Relaxed structures: Pnma Sr3GeO(001) on P2/c MgWO4(110)

1 cell of Sr3GeO(001) on 2 of MgWO4(110), with [100] along [1-10]; the film is strained by +2.9% and −2.5% in the plane and +0.0% along its normal. The learned potential PET-MAD placed the film on the substrate, for up to three pairs of terminations. DFT then relaxed up to 6 Å on each side of the interface, with the rest of the substrate held and the rest of the film rigid, and the same atoms of each slab alone.

The interface (14 Ge, 24 Mg, 110 O, 42 Sr and 24 W atoms), relaxed in r2SCAN+rVV10:
214
Lattice="-0.0356 7.3233 0 -9.8153 0 0 0 0 60.48" pbc="T T F"
O -6.195 5.766 6.98
O -1.287 5.766 6.98
O -5.675 1.623 7.068
O -0.767 1.623 7.068
Mg -5.922 3.64 7.639
Mg -1.015 3.64 7.639
W -6.194 0.046 7.787
W -1.287 0.046 7.787
O -7.866 0.399 8.178
O -2.958 0.399 8.178
O -9.114 4.314 8.279
O -4.206 4.314 8.279
O -6.899 3.335 9.382
O -1.992 3.335 9.382
O -5.393 7.082 9.35
O -0.485 7.082 9.35
W -8.479 4.274 9.924
W -3.571 4.274 9.924
Mg -8.534 0.541 10.047
Mg -3.627 0.541 10.047
O -9.391 2.377 10.216
O -4.483 2.377 10.216
O -7.771 5.898 10.184
O -2.863 5.898 10.184
O -5.141 4.605 10.966
O -0.233 4.605 10.966
O -6.806 1.111 11.051
O -1.898 1.111 11.051
Mg -6.077 6.408 11.213
Mg -1.169 6.408 11.213
W -6.03 2.708 11.271
W -1.123 2.708 11.271
O -7.58 3.671 11.762
O -2.672 3.671 11.762
O -9.251 0.013 11.935
O -4.343 0.013 11.935
O -5.31 2.607 12.907
O -0.402 2.607 12.907
O -6.983 6.281 13.044
O -2.075 6.281 13.044
Mg -8.517 3.538 13.6
Mg -3.61 3.538 13.6
W -8.535 7.255 13.555
W -3.627 7.255 13.555
O -7.763 1.552 13.777
O -2.856 1.552 13.777
O -9.437 5.346 13.814
O -4.529 5.346 13.814
O -5.144 0.247 14.609
O -0.236 0.247 14.609
O -6.817 4.041 14.646
O -1.909 4.041 14.646
Mg -6.063 2.055 14.823
Mg -1.156 2.055 14.823
W -6.081 5.661 14.868
W -1.173 5.661 14.868
O -7.633 6.636 15.379
O -2.726 6.636 15.379
O -9.271 2.985 15.516
O -4.363 2.985 15.516
O -5.345 5.57 16.502
O -0.437 5.57 16.502
O -6.983 1.92 16.639
O -2.075 1.92 16.639
W -8.535 2.894 17.149
W -3.627 2.894 17.149
Mg -8.553 6.501 17.195
Mg -3.645 6.501 17.195
O -9.437 0.985 17.409
O -4.529 0.985 17.409
O -7.799 4.515 17.371
O -2.891 4.515 17.371
O -5.18 3.209 18.203
O -0.272 3.209 18.203
O -6.853 7.003 18.241
O -1.945 7.003 18.241
Mg -6.099 5.017 18.417
Mg -1.191 5.017 18.417
W -6.081 1.3 18.463
W -1.173 1.3 18.463
O -7.633 2.275 18.973
O -2.726 2.275 18.973
O -9.306 5.948 19.11
O -4.399 5.948 19.11
O -5.345 1.209 20.096
O -0.437 1.209 20.096
O -7.018 4.882 20.233
O -2.111 4.882 20.233
W -8.571 5.857 20.743
W -3.663 5.857 20.743
Mg -8.553 2.14 20.789
Mg -3.645 2.14 20.789
O -7.799 0.154 20.966
O -2.891 0.154 20.966
O -9.472 3.948 21.003
O -4.564 3.948 21.003
O -6.853 2.642 21.835
O -1.945 2.642 21.835
O -5.215 6.172 21.797
O -0.308 6.172 21.797
Mg -6.099 0.657 22.011
Mg -1.191 0.657 22.011
W -6.117 4.263 22.057
W -1.209 4.263 22.057
O -7.669 5.237 22.568
O -2.761 5.237 22.568
O -9.306 1.587 22.705
O -4.399 1.587 22.705
O -5.433 4.192 23.725
O -0.523 4.189 23.723
O -7.076 0.532 23.816
O -2.175 0.522 23.819
Mg -8.61 5.109 24.261
Mg -3.701 5.104 24.275
W -8.642 1.57 24.373
W -3.74 1.564 24.375
O -7.927 3.186 24.641
O -3.016 3.177 24.635
O -9.578 6.841 24.638
O -4.674 6.847 24.636
O -5.291 1.825 25.387
O -0.389 1.812 25.37
O -2.126 5.539 25.506
O -7.053 5.557 25.505
W -6.262 7.175 25.558
W -1.357 7.169 25.554
Mg -6.271 3.61 25.878
Mg -1.372 3.58 25.881
O -7.766 0.9 26.068
O -2.864 0.891 26.078
O -4.853 4.233 27.166
O -9.782 3.985 27.263
O -5.735 7.242 27.266
O -0.827 7.232 27.259
Mg -8.708 0.214 27.584
Mg -3.807 0.256 27.625
O -7.104 3.402 27.703
O -2.289 3.413 27.674
W -8.515 4.14 28.505
W -3.621 4.29 28.456
O -8.224 5.924 28.519
O -3.197 6.026 28.569
O -8.698 1.513 28.918
O -3.803 1.486 29.011
Sr -1.291 1.836 29.218
Sr -6.169 1.813 29.26
Sr -8.703 7.181 30.668
Ge -3.926 3.819 30.939
Sr -3.782 7.276 30.857
Ge -8.793 3.706 30.993
O -6.256 0.165 31.113
O -1.287 0.18 31.106
Sr -6.405 5.402 32.333
Sr -1.27 5.414 32.338
Sr -6.453 1.692 32.889
Sr -1.111 1.694 32.894
Sr -3.825 3.717 34.064
O -6.263 3.82 34.427
O -1.39 3.824 34.422
Ge -8.737 7.267 34.42
Ge -3.799 0.324 34.461
Sr -8.729 3.896 34.824
Sr -5.999 5.845 36.002
Sr -1.681 5.847 35.999
Sr -5.975 2.183 36.362
Sr -1.66 2.185 36.363
Sr -8.711 0.234 37.536
Ge -3.821 3.996 37.936
O -6.257 0.164 37.963
O -1.347 0.164 37.963
Ge -8.716 3.648 37.992
Sr -3.801 0.094 38.387
Sr -6.569 5.466 39.568
Sr -1.07 5.46 39.563
Sr -6.553 1.805 39.924
Sr -1.057 1.799 39.928
Sr -3.82 3.756 41.104
O -6.272 3.824 41.529
O -1.365 3.825 41.529
Ge -8.741 7.312 41.498
Ge -3.809 0.335 41.555
Sr -8.729 3.896 41.955
Sr -5.999 5.845 43.132
Sr -1.681 5.847 43.13
Sr -5.975 2.183 43.492
Sr -1.66 2.185 43.494
Sr -8.711 0.234 44.667
O -6.257 0.164 45.094
O -1.347 0.164 45.094
Ge -8.716 3.648 45.123
Ge -3.821 3.996 45.067
Sr -3.801 0.094 45.518
Sr -6.569 5.466 46.699
Sr -1.07 5.46 46.694
Sr -6.553 1.805 47.055
Sr -1.057 1.799 47.059
Sr -3.82 3.756 48.235
O -6.285 3.83 48.609
O -1.348 3.829 48.608
Ge -8.703 0.077 48.691
Ge -3.801 0.402 48.679
Sr -8.725 3.914 48.997
Sr -6.036 5.915 50.149
Sr -1.619 5.916 50.147
Sr -6.108 2.204 50.699
Sr -1.522 2.205 50.697
Ge -3.819 4.014 52.009
Sr -8.706 0.28 52.14
Ge -8.728 3.814 52.102
O -6.246 7.221 52.225
O -1.421 7.218 52.226
Sr -3.796 0.336 52.593
Sr -6.323 5.08 53.501
Sr -1.325 5.078 53.499

The strained slab of Pnma Sr3GeO(001) alone (14 Ge, 14 O and 42 Sr atoms), relaxed in r2SCAN+rVV10:
70
Lattice="-0.0356 7.3233 0 -9.8153 0 0 0 0 38.4" pbc="T T F"
Sr -6.243 2.577 7.212
Sr -1.389 2.576 7.212
Sr -8.751 7.269 8.22
O -6.305 0.446 8.503
O -1.314 0.446 8.504
Sr -3.807 0.091 8.618
Ge -8.728 3.673 8.721
Ge -3.82 3.765 8.668
Sr -6.411 5.472 10.061
Sr -1.249 5.468 10.061
Sr -6.511 1.76 10.557
Sr -1.118 1.757 10.56
Sr -3.825 3.716 11.759
Ge -3.811 0.246 12.005
Ge -8.75 7.249 12.017
O -6.265 3.834 12.119
O -1.386 3.833 12.121
Sr -8.732 3.893 12.496
Sr -6.001 5.842 13.674
Sr -1.683 5.845 13.671
Sr -5.978 2.181 14.034
Sr -1.662 2.183 14.035
Sr -8.713 0.232 15.208
O -6.26 0.161 15.635
O -1.349 0.161 15.635
Ge -3.823 3.993 15.608
Ge -8.718 3.646 15.664
Sr -3.804 0.091 16.059
Sr -6.571 5.464 17.24
Sr -1.072 5.457 17.235
Sr -6.556 1.803 17.596
Sr -1.059 1.796 17.6
Sr -3.822 3.754 18.776
Ge -3.812 0.332 19.227
O -6.275 3.821 19.201
O -1.368 3.822 19.201
Ge -8.743 7.31 19.17
Sr -8.732 3.893 19.627
Sr -6.001 5.842 20.804
Sr -1.683 5.845 20.802
Sr -5.978 2.181 21.164
Sr -1.662 2.183 21.165
Sr -8.713 0.232 22.339
Ge -3.823 3.993 22.739
O -6.26 0.161 22.766
O -1.349 0.161 22.766
Ge -8.718 3.646 22.795
Sr -3.804 0.091 23.19
Sr -6.571 5.464 24.37
Sr -1.072 5.457 24.366
Sr -6.556 1.803 24.727
Sr -1.059 1.796 24.731
Sr -3.822 3.754 25.907
O -6.287 3.828 26.281
O -1.351 3.827 26.279
Ge -8.706 0.075 26.363
Ge -3.804 0.4 26.351
Sr -8.728 3.912 26.669
Sr -6.038 5.913 27.821
Sr -1.621 5.913 27.819
Sr -6.11 2.201 28.371
Sr -1.524 2.203 28.369
Ge -3.821 4.012 29.681
Sr -8.708 0.278 29.812
Ge -8.73 3.811 29.773
O -6.248 7.218 29.897
O -1.423 7.215 29.898
Sr -3.799 0.333 30.264
Sr -6.326 5.078 31.173
Sr -1.327 5.075 31.171

The interface (14 Ge, 24 Mg, 110 O, 42 Sr and 24 W atoms), relaxed in r2SCAN+rVV10:
214
Lattice="-0.0356 7.3233 0 -9.8153 0 0 0 0 61.44" pbc="T T F"
O -9.12 4.562 6.948
O -4.212 4.562 6.948
O -6.928 3.343 8.186
O -2.021 3.343 8.186
W -8.438 4.323 8.481
W -3.53 4.323 8.481
O -7.752 6.041 8.837
O -2.844 6.041 8.837
O -9.291 2.422 8.889
O -4.383 2.422 8.889
Mg -8.338 0.68 9.047
Mg -3.431 0.68 9.047
O -6.551 1.077 9.701
O -1.643 1.077 9.701
O -5.103 4.629 9.665
O -0.196 4.629 9.665
W -5.972 2.811 9.982
W -1.065 2.811 9.982
Mg -6.131 6.301 10.075
Mg -1.224 6.301 10.075
O -7.484 3.688 10.588
O -2.576 3.688 10.588
O -9.265 7.303 10.701
O -4.357 7.303 10.701
O -5.254 2.617 11.63
O -0.347 2.617 11.63
O -6.997 6.275 11.849
O -2.089 6.275 11.849
Mg -8.494 3.545 12.33
Mg -3.587 3.545 12.33
W -8.544 7.258 12.352
W -3.636 7.258 12.352
O -7.75 1.538 12.538
O -2.843 1.538 12.538
O -9.45 5.347 12.594
O -4.543 5.347 12.594
O -5.144 0.247 13.389
O -0.236 0.247 13.389
O -6.817 4.041 13.426
O -1.909 4.041 13.426
Mg -6.063 2.055 13.603
Mg -1.156 2.055 13.603
W -6.081 5.661 13.649
W -1.173 5.661 13.649
O -7.633 6.636 14.159
O -2.726 6.636 14.159
O -9.271 2.985 14.296
O -4.363 2.985 14.296
O -5.345 5.57 15.282
O -0.437 5.57 15.282
O -6.983 1.92 15.419
O -2.075 1.92 15.419
W -8.535 2.894 15.929
W -3.627 2.894 15.929
Mg -8.553 6.501 15.975
Mg -3.645 6.501 15.975
O -9.437 0.985 16.189
O -4.529 0.985 16.189
O -7.799 4.515 16.151
O -2.891 4.515 16.151
O -5.18 3.209 16.983
O -0.272 3.209 16.983
O -6.853 7.003 17.021
O -1.945 7.003 17.021
W -6.081 1.3 17.243
W -1.173 1.3 17.243
Mg -6.099 5.017 17.197
Mg -1.191 5.017 17.197
O -7.633 2.275 17.753
O -2.726 2.275 17.753
O -9.306 5.948 17.89
O -4.399 5.948 17.89
O -5.345 1.209 18.876
O -0.437 1.209 18.876
O -7.018 4.882 19.013
O -2.111 4.882 19.013
W -8.571 5.857 19.523
W -3.663 5.857 19.523
Mg -8.553 2.14 19.569
Mg -3.645 2.14 19.569
O -7.799 0.154 19.746
O -2.891 0.154 19.746
O -9.472 3.948 19.783
O -4.564 3.948 19.783
O -6.853 2.642 20.615
O -1.945 2.642 20.615
O -5.215 6.172 20.578
O -0.308 6.172 20.578
Mg -6.099 0.657 20.792
Mg -1.191 0.657 20.792
W -6.117 4.263 20.837
W -1.209 4.263 20.837
O -7.669 5.237 21.348
O -2.761 5.237 21.348
O -9.306 1.587 21.485
O -4.399 1.587 21.485
O -5.381 4.172 22.47
O -0.473 4.172 22.47
O -7.018 0.521 22.607
O -2.111 0.521 22.607
W -8.571 1.496 23.118
W -3.663 1.496 23.118
Mg -8.588 5.102 23.163
Mg -3.681 5.102 23.163
O -7.835 3.117 23.34
O -2.927 3.117 23.34
O -9.508 6.91 23.377
O -4.6 6.91 23.377
O -5.195 1.804 24.206
O -0.292 1.807 24.197
O -6.899 5.609 24.238
O -1.992 5.609 24.238
Mg -6.153 3.609 24.396
Mg -1.243 3.614 24.394
W -6.141 7.22 24.436
W -1.236 7.224 24.426
O -7.653 0.896 24.918
O -2.747 0.895 24.924
O -9.378 4.569 25.1
O -4.48 4.554 25.119
O -5.482 7.152 26.129
O -0.558 7.158 26.118
O -7.102 3.492 26.218
O -2.21 3.488 26.206
Mg -8.575 0.801 26.628
Mg -3.688 0.794 26.633
W -8.661 4.44 26.738
W -3.78 4.426 26.762
O -9.558 2.542 26.984
O -4.656 2.531 27.056
O -8.043 6.134 27.059
O -3.158 6.127 27.067
O -6.994 1.173 27.909
O -2.072 1.161 27.892
O -5.286 4.767 27.943
O -0.374 4.774 27.892
Mg -1.415 6.513 27.894
W -1.327 2.826 28.025
Mg -6.341 6.521 28.004
W -6.248 2.83 28.094
O -7.731 3.876 28.536
O -2.799 3.863 28.545
O -0.616 2.676 29.633
O -5.619 2.686 29.733
Sr -8.968 4.531 30.531
Sr -4.065 4.541 30.526
Sr -1.495 2.114 31.774
Sr -6.391 2.288 32.039
Ge -6.46 6.113 31.979
Ge -1.552 5.982 32.103
O -8.858 2.587 32.191
O -3.873 2.59 32.183
Sr -8.959 0.433 33.459
Sr -3.831 0.442 33.469
Sr -9.087 4.056 34.016
Sr -3.679 4.066 34.01
Sr -6.41 6.055 35.15
Ge -1.478 2.28 35.539
Ge -6.388 2.662 35.549
O -8.841 6.184 35.559
O -3.979 6.188 35.561
Sr -1.5 6.256 35.94
Sr -8.549 0.882 37.117
Sr -4.231 0.884 37.115
Sr -8.561 4.544 37.477
Sr -4.246 4.546 37.478
Sr -1.481 2.594 38.651
O -8.844 2.524 39.078
O -3.933 2.524 39.079
Ge -1.487 6.009 39.108
Ge -6.407 6.356 39.052
Sr -6.388 2.454 39.503
Sr -9.119 0.503 40.683
Sr -3.62 0.497 40.679
Sr -9.139 4.166 41.04
Sr -3.643 4.159 41.044
Sr -6.405 6.117 42.219
Ge -1.476 2.349 42.613
O -8.858 6.184 42.645
O -3.951 6.185 42.645
Ge -6.395 2.695 42.67
Sr -1.5 6.256 43.07
Sr -8.549 0.882 44.248
Sr -4.231 0.884 44.245
Sr -8.561 4.544 44.608
Sr -4.246 4.546 44.609
Sr -1.481 2.594 45.782
O -8.844 2.524 46.209
O -3.933 2.524 46.21
Ge -1.487 6.009 46.239
Ge -6.407 6.356 46.182
Sr -6.388 2.454 46.634
Sr -9.119 0.503 47.814
Sr -3.62 0.497 47.809
Sr -9.139 4.166 48.171
Sr -3.643 4.159 48.175
Sr -6.405 6.117 49.35
O -8.87 6.191 49.725
O -3.934 6.19 49.723
Ge -1.474 2.438 49.807
Ge -6.387 2.763 49.795
Sr -1.496 6.275 50.112
Sr -8.586 0.952 51.265
Sr -4.169 0.953 51.262
Sr -8.694 4.564 51.814
Sr -4.107 4.566 51.812
Ge -6.405 6.375 53.124
Ge -1.498 6.174 53.217
O -8.796 2.258 53.341
O -3.971 2.255 53.342
Sr -1.476 2.641 53.255
Sr -6.382 2.696 53.708
Sr -8.874 0.117 54.617
Sr -3.875 0.115 54.614

The interface (14 Ge, 24 Mg, 110 O, 42 Sr and 24 W atoms), relaxed in r2SCAN+rVV10:
214
Lattice="-0.0356 7.3233 0 -9.8153 0 0 0 0 60.48" pbc="T T F"
O -6.195 5.766 6.979
O -1.287 5.766 6.979
O -5.675 1.623 7.067
O -0.767 1.623 7.067
Mg -5.922 3.64 7.638
Mg -1.015 3.64 7.638
W -6.194 0.046 7.786
W -1.287 0.046 7.786
O -7.866 0.399 8.176
O -2.958 0.399 8.176
O -9.114 4.314 8.278
O -4.206 4.314 8.278
O -5.393 7.082 9.349
O -0.485 7.082 9.349
O -6.899 3.335 9.381
O -1.992 3.335 9.381
W -8.479 4.274 9.923
W -3.571 4.274 9.923
Mg -8.534 0.541 10.046
Mg -3.627 0.541 10.046
O -9.391 2.377 10.215
O -4.483 2.377 10.215
O -7.771 5.898 10.183
O -2.863 5.898 10.183
O -5.141 4.605 10.964
O -0.233 4.605 10.964
O -6.806 1.111 11.05
O -1.898 1.111 11.05
Mg -6.077 6.408 11.212
Mg -1.169 6.408 11.212
W -6.03 2.708 11.27
W -1.123 2.708 11.27
O -7.58 3.671 11.761
O -2.672 3.671 11.761
O -9.251 0.013 11.934
O -4.343 0.013 11.934
O -5.31 2.607 12.906
O -0.402 2.607 12.906
O -6.983 6.281 13.043
O -2.075 6.281 13.043
Mg -8.517 3.538 13.599
Mg -3.61 3.538 13.599
W -8.535 7.255 13.554
W -3.627 7.255 13.554
O -7.763 1.552 13.776
O -2.856 1.552 13.776
O -9.437 5.346 13.813
O -4.529 5.346 13.813
O -5.144 0.247 14.608
O -0.236 0.247 14.608
O -6.817 4.041 14.645
O -1.909 4.041 14.645
Mg -6.063 2.055 14.822
Mg -1.156 2.055 14.822
W -6.081 5.661 14.867
W -1.173 5.661 14.867
O -7.633 6.636 15.378
O -2.726 6.636 15.378
O -9.271 2.985 15.515
O -4.363 2.985 15.515
O -5.345 5.57 16.5
O -0.437 5.57 16.5
O -6.983 1.92 16.637
O -2.075 1.92 16.637
W -8.535 2.894 17.148
W -3.627 2.894 17.148
Mg -8.553 6.501 17.194
Mg -3.645 6.501 17.194
O -9.437 0.985 17.408
O -4.529 0.985 17.408
O -7.799 4.515 17.37
O -2.891 4.515 17.37
O -5.18 3.209 18.202
O -0.272 3.209 18.202
O -6.853 7.003 18.239
O -1.945 7.003 18.239
Mg -6.099 5.017 18.416
Mg -1.191 5.017 18.416
W -6.081 1.3 18.462
W -1.173 1.3 18.462
O -7.633 2.275 18.972
O -2.726 2.275 18.972
O -9.306 5.948 19.109
O -4.399 5.948 19.109
O -5.345 1.209 20.095
O -0.437 1.209 20.095
O -7.018 4.882 20.232
O -2.111 4.882 20.232
W -8.571 5.857 20.742
W -3.663 5.857 20.742
Mg -8.553 2.14 20.788
Mg -3.645 2.14 20.788
O -7.799 0.154 20.965
O -2.891 0.154 20.965
O -9.472 3.948 21.002
O -4.564 3.948 21.002
O -6.853 2.642 21.834
O -1.945 2.642 21.834
O -5.215 6.172 21.796
O -0.308 6.172 21.796
Mg -6.099 0.657 22.01
Mg -1.191 0.657 22.01
W -6.117 4.263 22.056
W -1.209 4.263 22.056
O -7.669 5.237 22.567
O -2.761 5.237 22.567
O -9.306 1.587 22.703
O -4.399 1.587 22.703
O -5.393 4.17 23.704
O -0.509 4.183 23.706
O -7.048 0.519 23.804
O -2.135 0.543 23.819
W -3.68 1.565 24.348
Mg -3.698 5.101 24.307
W -8.634 1.563 24.363
Mg -8.623 5.059 24.436
O -7.824 3.132 24.598
O -2.962 3.18 24.628
O -9.568 6.892 24.623
O -4.612 6.877 24.606
O -5.224 1.801 25.41
O -0.36 1.858 25.37
O -6.905 5.538 25.425
O -2.13 5.598 25.479
W -6.226 7.185 25.496
W -1.318 7.19 25.593
Mg -1.253 3.71 25.719
Mg -6.139 3.6 25.815
O -7.741 0.879 26.048
O -2.818 0.908 26.079
O -9.403 4.569 26.393
O -4.57 4.271 26.909
O -5.78 7.205 27.264
O -0.796 7.286 27.299
Mg -8.672 0.339 27.613
Mg -3.944 0.502 27.582
O -7.031 3.757 27.672
O -1.65 3.945 27.843
W -8.742 4.037 28.044
O -9.119 2.234 28.057
W -3.4 4.141 28.302
O -3.592 2.219 28.418
O -8.454 5.962 28.547
O -3.574 6.073 28.558
Sr -6.127 5.542 29.109
Sr -1.306 1.855 29.225
Sr -3.774 7.25 30.749
Ge -8.883 3.723 30.832
Ge -3.822 3.881 30.925
Sr -8.804 6.922 30.884
O -6.275 7.203 30.922
O -1.347 0.163 30.998
Sr -6.271 2.046 32.036
Sr -1.468 1.884 32.607
Sr -1.567 5.558 32.605
Sr -6.072 5.74 32.838
Sr -8.734 3.762 33.971
Ge -3.789 0.127 34.315
O -6.323 3.658 34.339
Ge -8.786 7.161 34.331
O -1.38 3.655 34.392
Sr -3.863 3.582 34.747
Sr -6.593 1.633 35.924
Sr -1.096 1.63 35.922
Sr -6.617 5.294 36.284
Sr -1.117 5.292 36.285
Sr -3.881 7.244 37.459
Ge -8.771 3.482 37.859
Ge -3.876 3.83 37.915
O -6.334 7.314 37.885
O -1.43 7.314 37.886
Sr -8.755 0.061 38.31
Sr -6.023 2.011 39.49
Sr -1.707 2.018 39.486
Sr -6.039 5.673 39.847
Sr -1.72 5.679 39.851
Sr -8.773 3.722 41.026
Ge -3.851 0.166 41.42
O -6.319 3.654 41.452
O -1.411 3.653 41.451
Ge -8.783 7.143 41.477
Sr -3.863 3.582 41.877
Sr -6.593 1.633 43.055
Sr -1.096 1.63 43.052
Sr -6.617 5.294 43.415
Sr -1.117 5.292 43.416
Sr -3.881 7.244 44.589
Ge -8.771 3.482 44.989
Ge -3.876 3.83 45.046
O -6.334 7.314 45.016
O -1.43 7.314 45.017
Sr -8.755 0.061 45.441
Sr -6.023 2.011 46.621
Sr -1.707 2.018 46.616
Sr -6.039 5.673 46.978
Sr -1.72 5.679 46.982
Sr -8.773 3.722 48.157
O -6.321 3.695 48.531
O -1.434 3.662 48.529
Ge -8.806 7.233 48.607
Ge -3.841 0.113 48.652
Sr -3.894 3.621 48.909
Sr -6.532 1.653 50.12
Sr -1.183 5.507 50.29
Sr -1.256 1.832 50.35
Sr -6.521 5.382 50.665
Ge -8.805 3.539 51.957
Ge -3.879 3.638 51.983
O -6.359 0.379 52.218
Sr -3.861 7.303 52.153
O -1.401 6.78 52.324
Sr -8.818 0.073 52.586
Sr -6.269 2.537 53.456
Sr -1.464 4.605 53.516

The strained slab of Pnma Sr3GeO(001) alone (14 Ge, 14 O and 42 Sr atoms), relaxed in r2SCAN+rVV10:
70
Lattice="-0.0356 7.3233 0 -9.8153 0 0 0 0 38.4" pbc="T T F"
Sr -1.381 2.688 7.123
Sr -6.386 4.793 7.184
Sr -3.842 7.26 8.166
O -1.433 0.529 8.337
O -6.314 6.944 8.452
Sr -8.846 7.293 8.526
Ge -8.794 3.707 8.696
Ge -3.859 3.762 8.708
Sr -6.176 1.908 9.985
Sr -1.594 5.477 10.311
Sr -1.618 1.801 10.361
Sr -6.133 5.646 10.525
Sr -8.77 3.699 11.768
Ge -3.848 0.071 12.012
Ge -8.822 7.207 11.967
O -6.344 3.602 12.123
O -1.414 3.648 12.129
Sr -3.89 3.578 12.494
Sr -6.62 1.629 13.672
Sr -1.123 1.626 13.669
Sr -6.644 5.29 14.032
Sr -1.144 5.288 14.033
Sr -3.908 7.24 15.206
Ge -8.798 3.478 15.606
O -6.361 7.31 15.633
O -1.457 7.31 15.633
Ge -3.903 3.825 15.662
Sr -8.782 0.057 16.057
Sr -6.05 2.007 17.238
Sr -1.734 2.014 17.233
Sr -6.066 5.669 17.595
Sr -1.747 5.675 17.598
Sr -8.8 3.718 18.774
Ge -3.878 0.162 19.168
O -6.347 3.65 19.199
O -1.438 3.649 19.199
Ge -8.81 7.139 19.225
Sr -3.89 3.578 19.625
Sr -6.62 1.629 20.802
Sr -1.123 1.626 20.8
Sr -6.644 5.29 21.163
Sr -1.144 5.288 21.164
Sr -3.908 7.24 22.337
Ge -8.798 3.478 22.737
Ge -3.903 3.825 22.793
O -6.361 7.31 22.764
O -1.457 7.31 22.764
Sr -8.782 0.057 23.188
Sr -6.05 2.007 24.369
Sr -1.734 2.014 24.364
Sr -6.066 5.669 24.725
Sr -1.747 5.675 24.729
Sr -8.8 3.718 25.905
O -6.348 3.691 26.279
O -1.461 3.658 26.277
Ge -3.868 0.109 26.4
Ge -8.833 7.229 26.355
Sr -3.921 3.617 26.657
Sr -6.559 1.649 27.868
Sr -1.21 5.503 28.037
Sr -1.283 1.828 28.098
Sr -6.548 5.378 28.413
Ge -8.832 3.535 29.705
Ge -3.906 3.633 29.731
Sr -3.888 7.299 29.901
O -6.386 0.375 29.965
O -1.429 6.776 30.071
Sr -8.845 0.069 30.333
Sr -6.296 2.533 31.203
Sr -1.491 4.601 31.263
